Relaxed structures from a DFT study of the midpoint of the slip by 1/6[11-2] on (111) in a random fcc Cu0.833Ni0.167 alloy

They can include metastable forms and reference structures, such as a clean host or a free molecule. Learned potentials proposed many of the starting structures, and made any amorphous part.

The alloy (Cu60Ni12), relaxed in r2SCAN with the slip held at 50% of its length:
72
Lattice="7.5395 -4.353 0 0 8.7059 0 0.6283 0.3627 12.3686" pbc="T T T"
Cu 5.035 -1.47 1.044
Cu 7.542 -1.46 1.035
Cu 1.236 0.728 1.028
Cu 3.772 0.723 1.039
Cu 6.287 0.729 1.039
Cu 2.51 2.909 1.032
Cu 5.018 2.917 1.038
Cu 7.526 2.921 1.035
Ni 6.264 5.077 1.046
Cu 2.519 7.243 1.048
Cu 1.273 5.087 1.053
Ni 3.787 5.089 1.067
Cu 7.52 -2.913 3.08
Cu 3.779 -0.741 3.097
Cu 6.284 -0.734 3.1
Cu 7.548 1.449 3.109
Cu 2.507 1.451 3.09
Cu 5.03 1.457 3.099
Cu 1.251 3.641 3.109
Cu 3.76 3.646 3.089
Cu 6.275 3.632 3.097
Ni 2.541 5.801 3.08
Ni 5.013 5.792 3.069
Cu 1.269 7.964 3.092
Cu 6.283 -2.17 5.136
Cu 2.516 -0.001 5.148
Cu 1.246 2.183 5.144
Cu 3.782 2.181 5.146
Ni 6.287 2.17 5.144
Cu 7.534 4.337 5.148
Cu 5.025 4.357 5.143
Cu 1.25 6.512 5.142
Cu 3.774 6.52 5.134
Cu 5.045 0.011 5.152
Ni 7.535 0.016 5.162
Cu 2.5 4.364 5.151
Cu 5.022 -1.459 7.205
Cu 7.538 -1.433 7.197
Cu 1.256 0.728 7.203
Cu 3.769 0.725 7.204
Cu 6.296 0.723 7.192
Cu 2.517 2.92 7.199
Cu 5.038 2.915 7.196
Cu 7.541 2.892 7.199
Ni 1.266 5.072 7.187
Ni 3.754 5.078 7.189
Cu 6.275 5.077 7.206
Cu 2.511 7.231 7.196
Ni 6.279 -0.729 9.249
Cu 7.54 1.443 9.238
Cu 5.046 1.455 9.246
Cu 3.783 3.633 9.242
Cu 2.511 5.792 9.237
Cu 5.028 5.798 9.244
Cu 7.535 -2.899 9.263
Cu 3.778 -0.726 9.26
Cu 2.512 1.457 9.262
Cu 1.249 3.625 9.252
Ni 6.294 3.632 9.254
Cu 1.245 7.985 9.263
Cu 5.655 0.354 11.346
Cu 4.388 2.539 11.344
Cu 6.912 2.546 11.341
Cu 4.4 -1.82 11.365
Cu 6.923 -1.82 11.356
Ni 0.618 0.377 11.37
Cu 3.117 0.368 11.362
Ni 1.879 2.531 11.355
Cu 0.638 4.704 11.355
Cu 3.149 4.715 11.367
Cu 5.665 4.721 11.365
Cu 1.877 6.902 11.358

The alloy (Cu60Ni12), relaxed in r2SCAN with the slip held at 50% of its length:
72
Lattice="7.5396 -4.353 0 0 8.706 0 -0.6283 0.3628 12.3688" pbc="T T T"
Cu 5.647 -3.259 1.161
Cu 1.886 -1.083 1.188
Ni 4.397 -1.073 1.177
Cu 6.894 -1.093 1.182
Cu 0.62 1.087 1.191
Cu 3.16 1.085 1.166
Ni 5.651 1.072 1.184
Cu 1.889 3.272 1.163
Cu 4.41 3.263 1.157
Cu 6.907 3.263 1.193
Cu 0.618 5.439 1.174
Cu 3.144 5.447 1.157
Cu 4.412 -2.537 3.222
Ni 6.922 -2.548 3.23
Ni 0.618 -0.352 3.234
Cu 3.133 -0.368 3.224
Cu 5.657 -0.371 3.221
Cu 1.875 1.805 3.223
Cu 4.403 1.813 3.22
Cu 6.909 1.82 3.221
Cu 0.634 3.981 3.236
Cu 3.147 3.999 3.236
Cu 5.66 4.009 3.238
Cu 1.882 6.169 3.236
Cu 6.9 -3.983 5.276
Cu 5.652 -1.83 5.285
Cu 4.399 0.349 5.285
Cu 1.88 0.36 5.271
Cu 6.923 0.365 5.277
Cu 5.645 2.546 5.283
Cu 0.633 2.551 5.277
Cu 3.142 2.556 5.281
Ni 1.905 4.718 5.28
Ni 4.391 4.715 5.292
Cu 0.632 6.893 5.27
Cu 3.149 6.875 5.289
Ni 5.635 -3.254 7.326
Cu 1.897 -1.09 7.332
Ni 4.408 -1.111 7.343
Cu 6.9 -1.097 7.333
Cu 0.61 1.09 7.33
Cu 3.145 1.074 7.328
Cu 5.647 1.074 7.335
Cu 1.89 3.273 7.337
Cu 4.398 3.28 7.339
Cu 6.903 3.275 7.335
Cu 0.634 5.442 7.319
Cu 3.156 5.438 7.334
Cu 6.898 -2.544 9.376
Cu 0.633 -0.366 9.388
Cu 3.16 -0.381 9.379
Cu 5.646 -0.37 9.382
Cu 1.893 1.821 9.379
Cu 4.392 1.829 9.389
Cu 6.909 1.818 9.386
Cu 0.644 3.995 9.393
Ni 3.144 4.01 9.405
Cu 5.633 4.01 9.387
Cu 1.901 6.153 9.387
Ni 4.4 6.152 9.359
Cu 3.156 -1.823 11.436
Cu 5.636 -1.828 11.419
Cu 1.892 0.357 11.438
Cu 6.914 0.359 11.443
Cu 0.626 2.54 11.437
Cu 3.139 2.565 11.426
Ni 1.898 4.707 11.428
Ni 4.373 4.727 11.406
Cu 6.901 4.71 11.444
Cu 0.648 6.875 11.44
Cu 4.397 0.372 11.459
Cu 5.645 2.551 11.459

The alloy (Cu60Ni12), relaxed in r2SCAN with the slip held at 50% of its length:
72
Lattice="7.5396 -4.353 0 0 8.706 0 0 -0.7255 12.3669" pbc="T T T"
Cu 6.27 -3.617 1.104
Cu 2.52 -1.451 1.117
Cu 7.521 -1.451 1.108
Ni 5.026 -1.431 1.106
Cu 1.248 0.72 1.12
Cu 3.784 0.727 1.101
Ni 6.279 0.713 1.102
Cu 2.515 2.907 1.102
Cu 5.033 2.902 1.104
Cu 7.538 2.891 1.127
Cu 1.253 5.073 1.095
Cu 3.774 5.085 1.084
Cu 3.763 -1.456 3.207
Cu 6.285 -1.46 3.204
Ni 0.006 0.719 3.215
Cu 2.505 0.716 3.21
Cu 5.033 0.718 3.199
Cu 1.263 2.894 3.218
Cu 3.775 2.906 3.23
Cu 6.287 2.914 3.227
Cu -0.001 5.095 3.192
Cu 2.512 5.084 3.211
Cu 5.037 5.076 3.216
Ni 1.248 7.272 3.214
Cu 1.261 5.803 5.249
Cu 6.28 -2.916 5.271
Cu 2.507 -0.729 5.255
Cu 5.026 -0.739 5.27
Cu 1.261 1.463 5.261
Cu 3.771 1.465 5.267
Cu 6.273 1.455 5.265
Cu 0.012 3.631 5.257
Ni 2.534 3.63 5.266
Ni 5.02 3.627 5.279
Cu 7.528 3.636 5.261
Cu 3.776 5.787 5.275
Ni 5.034 -2.2 7.329
Cu 7.528 -2.184 7.316
Cu 1.239 0.002 7.314
Cu 3.772 -0.015 7.314
Cu 6.275 -0.015 7.317
Cu 2.52 2.185 7.321
Cu 5.026 2.191 7.322
Cu 7.532 2.187 7.315
Cu 1.263 4.353 7.302
Cu 3.786 4.35 7.322
Ni 6.264 4.365 7.311
Cu 2.524 6.528 7.317
Ni 5.031 5.064 9.347
Cu 7.527 -3.631 9.362
Cu 3.788 -1.469 9.364
Cu 6.276 -1.46 9.366
Cu 2.521 0.733 9.364
Cu 5.018 0.74 9.37
Cu 7.538 0.727 9.365
Cu 1.274 2.907 9.378
Ni 3.772 2.923 9.39
Cu 6.261 2.921 9.367
Cu 2.528 5.066 9.375
Cu 1.259 7.253 9.371
Cu 6.261 -2.918 11.411
Cu 2.516 -0.724 11.42
Cu 5.034 -0.723 11.435
Cu 1.255 1.456 11.424
Cu 3.77 1.478 11.411
Cu 6.281 1.458 11.43
Cu 0.003 3.625 11.424
Ni 2.527 3.621 11.415
Ni 5.003 3.632 11.393
Cu 7.526 3.622 11.427
Cu 1.269 5.792 11.423
Cu 3.782 5.795 11.418

The alloy (Cu60Ni12), relaxed in r2SCAN with the slip held at 50% of its length:
72
Lattice="7.5396 -4.353 0 0 8.706 0 0.6283 0.3628 12.3687" pbc="T T T"
Cu 7.517 -1.455 1.091
Ni 5.026 -1.435 1.089
Cu 1.247 0.722 1.099
Cu 3.787 0.726 1.088
Ni 6.278 0.714 1.088
Cu 2.515 2.908 1.083
Cu 5.036 2.902 1.084
Cu 7.542 2.896 1.102
Cu 1.253 5.071 1.079
Cu 3.774 5.083 1.072
Cu 6.268 5.089 1.083
Cu 2.519 7.259 1.1
Ni 7.547 -2.912 3.138
Cu 3.763 -0.734 3.139
Cu 6.283 -0.729 3.128
Cu 2.499 1.441 3.133
Cu 5.034 1.454 3.14
Cu 7.54 1.459 3.131
Cu 1.248 3.614 3.137
Cu 2.51 5.8 3.15
Cu 5.038 5.807 3.145
Ni 1.256 7.994 3.146
Cu 3.773 3.634 3.155
Cu 6.3 3.65 3.157
Cu 6.902 -1.83 5.245
Cu 0.604 0.364 5.236
Cu 3.132 0.361 5.24
Cu 6.905 2.543 5.249
Cu 1.896 2.553 5.242
Cu 0.646 4.719 5.241
Cu 1.887 6.891 5.236
Cu 4.404 -1.828 5.262
Cu 5.657 0.347 5.255
Cu 4.404 2.555 5.255
Ni 3.168 4.724 5.258
Ni 5.646 4.715 5.26
Ni 6.893 -3.25 7.293
Cu 3.152 -1.092 7.303
Ni 5.665 -1.11 7.315
Cu 1.865 1.09 7.294
Cu 4.399 1.073 7.297
Cu 6.903 1.074 7.301
Cu 0.616 3.258 7.297
Cu 3.146 3.272 7.307
Cu 5.654 3.28 7.309
Cu 1.893 5.441 7.29
Cu 4.416 5.438 7.31
Cu 0.621 7.628 7.3
Ni 5.659 -2.552 9.332
Cu 4.416 -0.381 9.348
Cu 0.616 1.811 9.344
Cu 3.149 1.821 9.348
Cu 0.627 6.169 9.349
Cu 1.888 -0.364 9.355
Cu 6.905 -0.371 9.351
Cu 5.647 1.827 9.354
Cu 1.902 3.995 9.363
Ni 4.399 4.009 9.377
Cu 6.889 4.01 9.351
Cu 3.157 6.154 9.362
Cu 4.41 -1.824 11.406
Cu 6.89 -1.83 11.395
Cu 0.614 0.358 11.406
Cu 3.143 0.367 11.406
Cu 5.661 0.364 11.42
Cu 1.883 2.545 11.409
Cu 6.909 2.545 11.416
Cu 4.397 2.565 11.396
Cu 0.632 4.714 11.411
Ni 3.156 4.71 11.401
Ni 5.632 4.719 11.377
Cu 1.898 6.879 11.406

The alloy (Cu60Ni12), relaxed in r2SCAN with the slip held at 50% of its length:
72
Lattice="7.5396 -4.353 0 0 8.706 0 -0.6283 0.3628 12.3689" pbc="T T T"
Cu 6.269 -3.618 1.066
Cu 2.519 -1.447 1.083
Ni 5.027 -1.434 1.074
Cu 1.249 0.722 1.086
Cu 3.784 0.725 1.071
Ni 6.278 0.713 1.072
Cu -0.021 2.899 1.083
Cu 2.514 2.909 1.068
Cu 5.036 2.903 1.067
Cu 1.251 5.07 1.064
Cu 3.774 5.083 1.053
Cu 0.002 7.248 1.083
Cu 5.038 -2.901 3.122
Ni 1.248 -0.713 3.124
Cu 3.762 -0.733 3.124
Cu 6.283 -0.732 3.116
Ni 0.011 1.442 3.123
Cu 2.503 1.443 3.123
Cu 5.033 1.45 3.118
Cu 1.26 3.62 3.132
Cu 3.776 3.636 3.14
Cu 6.29 3.646 3.138
Cu -0.003 5.812 3.113
Cu 2.511 5.804 3.129
Cu 6.28 -2.192 5.177
Cu -0.005 0.006 5.168
Cu 2.513 -0.007 5.167
Cu 5.022 -0.007 5.19
Cu 1.257 2.187 5.174
Cu 3.771 2.194 5.181
Cu 6.275 2.185 5.183
Cu 0.01 4.355 5.171
Ni 2.527 4.352 5.18
Ni 5.018 4.357 5.2
Cu 1.265 6.527 5.158
Cu 3.778 6.512 5.196
Ni 5.637 -3.253 7.279
Cu 1.893 -1.092 7.28
Ni 4.409 -1.112 7.301
Cu 6.902 -1.093 7.281
Cu 0.611 1.094 7.283
Cu 3.145 1.069 7.279
Cu 5.645 1.075 7.29
Cu 1.898 3.269 7.285
Cu 4.394 3.277 7.289
Cu 6.893 3.282 7.284
Cu 0.633 5.446 7.274
Cu 3.162 5.433 7.293
Cu 6.899 -2.541 9.331
Cu 3.159 -0.381 9.329
Cu 5.65 -0.371 9.338
Cu 1.891 1.821 9.333
Cu 4.389 1.827 9.341
Cu 6.91 1.816 9.334
Cu 0.648 3.994 9.345
Cu 5.63 4.01 9.338
Cu 1.902 6.155 9.341
Ni 4.403 6.154 9.318
Cu 0.63 8.34 9.337
Ni 3.144 4.01 9.361
Cu 5.634 -1.829 11.382
Cu 1.886 0.365 11.388
Cu 4.404 0.364 11.405
Cu 6.916 0.36 11.396
Cu 0.626 2.547 11.395
Cu 5.652 2.544 11.399
Cu 3.139 2.565 11.381
Ni 1.899 4.711 11.384
Ni 4.375 4.719 11.363
Cu 6.899 4.711 11.392
Cu 0.641 6.879 11.389
Cu 3.154 6.883 11.389

The alloy (Cu60Ni12), relaxed in r2SCAN with the slip held at 50% of its length:
72
Lattice="7.5396 -4.353 0 0 8.706 0 0 -0.7255 12.3673" pbc="T T T"
Cu 1.252 5.069 1.049
Cu 3.775 5.083 1.038
Cu 6.269 -3.617 1.05
Cu 7.519 -1.454 1.068
Cu 2.519 -1.446 1.067
Ni 5.027 -1.432 1.057
Cu 1.247 0.724 1.074
Cu 3.785 0.726 1.053
Ni 6.279 0.713 1.059
Cu 2.515 2.908 1.053
Cu 5.035 2.901 1.052
Cu 0.001 7.248 1.067
Cu 5.039 -2.899 3.104
Ni 1.247 -0.714 3.11
Cu 3.761 -0.731 3.106
Cu 6.284 -0.734 3.101
Ni 0.011 1.441 3.112
Cu 2.505 1.442 3.108
Cu 5.032 1.449 3.105
Cu 7.536 1.457 3.098
Cu 1.26 3.62 3.12
Cu 3.775 3.637 3.123
Cu 6.291 3.646 3.12
Cu 2.509 5.806 3.112
Cu 1.261 6.528 5.148
Cu 7.531 -4.346 5.157
Cu 3.777 -2.195 5.169
Cu 6.28 -2.194 5.166
Cu 2.51 -0.005 5.153
Cu 5.026 -0.014 5.171
Cu 1.26 2.188 5.159
Cu 3.771 2.196 5.163
Cu 6.273 2.186 5.164
Cu 0.008 4.355 5.159
Ni 2.531 4.356 5.163
Ni 5.021 4.354 5.173
Ni 6.266 -3.622 7.21
Cu 2.527 -1.451 7.214
Ni 5.032 -1.47 7.216
Cu 7.525 -1.464 7.218
Cu 1.241 0.727 7.21
Cu 3.773 0.721 7.208
Cu 6.277 0.716 7.214
Cu 2.518 2.904 7.224
Cu 5.024 2.92 7.23
Cu 7.536 2.911 7.217
Cu 1.262 5.077 7.201
Cu 3.783 5.074 7.213
Cu 7.526 -3.624 9.308
Cu 3.783 -1.467 9.317
Cu 6.278 -1.462 9.314
Cu 2.521 0.734 9.313
Cu 5.019 0.732 9.318
Cu 7.538 0.726 9.318
Cu 1.276 2.908 9.333
Ni 3.774 2.923 9.345
Cu 6.261 2.915 9.329
Cu 2.529 5.068 9.323
Ni 5.032 5.068 9.305
Cu 1.257 7.253 9.322
Ni 5.003 3.632 11.346
Cu 6.263 -2.917 11.365
Cu 2.512 -0.722 11.373
Cu 5.033 -0.724 11.384
Cu 1.255 1.457 11.377
Cu 3.769 1.476 11.362
Cu 6.279 1.454 11.384
Cu 0.003 3.624 11.381
Ni 2.53 3.622 11.368
Cu 7.527 3.625 11.375
Cu 1.269 5.79 11.374
Cu 3.781 5.794 11.375

The alloy (Cu60Ni12), relaxed in r2SCAN with the slip held at 50% of its length:
72
Lattice="7.5396 -4.353 0 0 8.706 0 0.6283 0.3628 12.3688" pbc="T T T"
Ni 5.027 -1.434 1.043
Cu 3.784 0.723 1.039
Ni 6.278 0.715 1.044
Cu 2.514 2.911 1.037
Cu 5.035 2.901 1.038
Cu 7.538 2.895 1.048
Cu 1.253 5.071 1.033
Cu 3.776 5.083 1.022
Cu 6.268 5.087 1.032
Cu 7.522 -1.453 1.054
Cu 1.248 0.724 1.057
Cu 2.519 7.258 1.052
Ni 7.551 -2.911 3.094
Cu 3.761 -0.733 3.091
Cu 6.284 -0.732 3.084
Cu 2.504 1.443 3.091
Cu 5.031 1.449 3.087
Cu 7.538 1.459 3.081
Cu 1.262 3.62 3.105
Cu 3.774 3.636 3.106
Cu 6.291 3.646 3.105
Cu 2.51 5.804 3.098
Cu 5.04 5.807 3.088
Ni 1.246 7.991 3.094
Cu 6.28 -2.192 5.148
Cu 2.507 -0.003 5.136
Cu 7.551 0.003 5.142
Cu 1.261 2.189 5.145
Cu 3.77 2.193 5.148
Cu 6.273 2.183 5.147
Cu 7.529 4.361 5.141
Cu 1.262 6.528 5.132
Cu 5.026 -0.013 5.152
Ni 2.534 4.355 5.151
Ni 5.019 4.352 5.156
Cu 3.777 6.51 5.155
Ni 5.032 -1.475 7.206
Cu 7.526 -1.46 7.197
Cu 1.237 0.728 7.195
Cu 3.772 0.714 7.198
Cu 6.275 0.711 7.198
Cu 2.522 2.911 7.209
Cu 5.027 2.918 7.204
Cu 7.535 2.91 7.195
Cu 1.264 5.078 7.186
Cu 3.786 5.076 7.204
Ni 6.262 5.091 7.189
Cu 2.525 7.253 7.197
Cu 7.517 -2.909 9.246
Cu 3.784 -0.741 9.244
Cu 6.269 -0.734 9.246
Cu 7.54 1.448 9.248
Cu 2.518 1.461 9.25
Cu 6.276 3.645 9.244
Ni 5.026 5.793 9.233
Cu 5.021 1.468 9.255
Cu 1.268 3.629 9.258
Ni 3.784 3.65 9.276
Cu 2.53 5.791 9.256
Cu 1.262 7.979 9.253
Ni 3.159 4.718 11.348
Ni 5.627 4.712 11.327
Cu 4.408 -1.829 11.353
Cu 6.899 -1.824 11.358
Cu 0.615 0.362 11.359
Cu 3.139 0.361 11.355
Cu 5.662 0.36 11.37
Cu 6.901 2.543 11.363
Cu 1.895 2.553 11.362
Cu 4.393 2.555 11.355
Cu 0.633 4.718 11.368
Cu 1.895 6.883 11.358
